Relaxed surfaces of HfO2 (Pbca)

Miller indices refer to the conventional cell with roughly a = 9.8 Å, b = 5.8 Å, c = 5.5 Å. A slab's termination, or an adsorbate's site, needn't be the most stable one. Unless it was free, the lattice is the bulk crystal's, which may come from another functional.

A (210) slab with F added as an adsorbate (1 F, 16 Hf and 32 O atoms, net moment 1 μB), relaxed in r2SCAN with the first 24 atoms held:
49
Lattice="5.525 0 0 0 15.1468 0 0 0 21.3033" pbc="T T F"
O 3.058 7.445 6.308
O 5.23 15.018 6.308
O 1.985 3.696 6.378
O 0.777 11.269 6.378
O 4.633 4.596 6.932
O 3.654 12.17 6.932
O 2.645 0.912 7.096
O 0.118 8.486 7.096
Hf 3.514 2.815 7.187
Hf 4.62 6.634 7.153
Hf 4.773 10.389 7.187
Hf 3.667 14.207 7.153
O 5.434 2.265 7.848
O 2.854 9.838 7.848
Hf 0.779 0.392 7.886
Hf 1.984 7.966 7.886
Hf 0.885 4.11 7.952
O 0.997 6.141 7.954
Hf 1.878 11.683 7.952
O 1.766 13.714 7.954
O 3.711 6.946 8.819
O 4.576 14.52 8.819
O 2.688 3.342 8.879
O 0.075 10.915 8.879
O 5.432 4.254 9.921
O 0.93 0.647 9.972
O 1.801 8.225 9.972
O 2.749 11.782 10.046
O 4.534 8.999 10.717
Hf 4.597 11.028 10.717
O 3.732 1.457 10.848
Hf 3.622 3.49 10.856
Hf 3.522 7.21 10.914
Hf 4.692 14.78 10.907
O 2.648 5.334 10.953
O 0 12.88 10.966
Hf 1.827 0.957 11.648
Hf 0.727 4.787 11.616
Hf 0.876 8.554 11.64
O 5.391 6.7 11.721
O 2.848 14.252 11.686
O 1.842 3.001 11.863
O 0.722 10.573 11.901
Hf 1.747 12.479 11.971
O 3.33 11.213 12.289
O 4.724 3.905 12.424
O 0.27 0.115 12.466
O 2.463 7.774 12.477
F 1.44 12.737 13.826

A (210) slab with F added as an adsorbate (1 F, 16 Hf and 32 O atoms, net moment 1 μB), relaxed in r2SCAN with the first 24 atoms held:
49
Lattice="5.525 0 0 0 15.1468 0 0 0 21.3033" pbc="T T F"
O 3.058 7.445 6.308
O 5.23 15.018 6.308
O 1.985 3.696 6.378
O 0.777 11.269 6.378
O 4.633 4.596 6.932
O 3.654 12.17 6.932
O 2.645 0.912 7.096
O 0.118 8.486 7.096
Hf 3.514 2.815 7.187
Hf 4.62 6.634 7.153
Hf 4.773 10.389 7.187
Hf 3.667 14.207 7.153
O 5.434 2.265 7.848
O 2.854 9.838 7.848
Hf 0.779 0.392 7.886
Hf 1.984 7.966 7.886
Hf 0.885 4.11 7.952
O 0.997 6.141 7.954
Hf 1.878 11.683 7.952
O 1.766 13.714 7.954
O 3.711 6.946 8.819
O 4.576 14.52 8.819
O 2.688 3.342 8.879
O 0.075 10.915 8.879
O 5.47 4.242 9.924
O 2.675 11.657 9.947
O 0.989 0.653 10.031
O 1.796 8.216 9.979
O 3.863 1.444 10.659
O 5.512 12.812 10.664
Hf 3.664 3.453 10.817
Hf 4.503 11.059 10.76
Hf 3.518 7.18 10.926
O 4.471 9.033 10.88
O 2.964 14.063 10.906
Hf 4.915 14.755 10.913
O 2.682 5.298 10.99
Hf 0.762 4.735 11.624
Hf 0.878 8.573 11.633
Hf 1.795 12.525 11.612
Hf 2.166 0.827 11.652
O 5.408 6.665 11.68
O 1.913 2.874 11.833
O 0.807 10.625 11.879
O 0.928 14.496 12.349
O 4.772 3.832 12.413
O 3.482 11.752 12.415
O 2.433 7.747 12.486
F 3.811 0.165 12.802

A (210) slab (16 Hf and 32 O atoms), relaxed in r2SCAN with the first 24 atoms held:
48
Lattice="5.525 0 0 0 15.1468 0 0 0 21.3033" pbc="T T F"
O 3.058 7.445 6.308
O 5.23 15.018 6.308
O 1.985 3.696 6.378
O 0.777 11.269 6.378
O 4.633 4.596 6.932
O 3.654 12.17 6.932
O 2.645 0.912 7.096
O 0.118 8.486 7.096
Hf 3.514 2.815 7.187
Hf 4.62 6.634 7.153
Hf 4.773 10.389 7.187
Hf 3.667 14.207 7.153
O 5.434 2.265 7.848
O 2.854 9.838 7.848
Hf 0.779 0.392 7.886
Hf 1.984 7.966 7.886
Hf 0.885 4.11 7.952
O 0.997 6.141 7.954
Hf 1.878 11.683 7.952
O 1.766 13.714 7.954
O 3.711 6.946 8.819
O 4.576 14.52 8.819
O 2.688 3.342 8.879
O 0.075 10.915 8.879
O 5.451 4.233 9.923
O 2.838 11.807 9.922
O 0.948 0.629 9.984
O 1.814 8.2 9.984
O 3.759 1.434 10.849
O 4.528 9.008 10.849
Hf 4.641 11.038 10.85
Hf 3.647 3.465 10.85
Hf 3.541 7.183 10.917
Hf 4.747 14.756 10.917
O 2.672 5.311 10.955
O 0.092 12.884 10.953
Hf 0.752 4.759 11.617
Hf 2.012 12.333 11.615
Hf 1.858 0.941 11.651
O 5.408 6.663 11.708
Hf 0.904 8.514 11.65
O 2.88 14.236 11.706
O 1.872 2.979 11.871
O 0.892 10.553 11.87
O 4.747 3.878 12.424
O 3.541 11.452 12.424
O 0.295 0.131 12.496
O 2.468 7.705 12.495
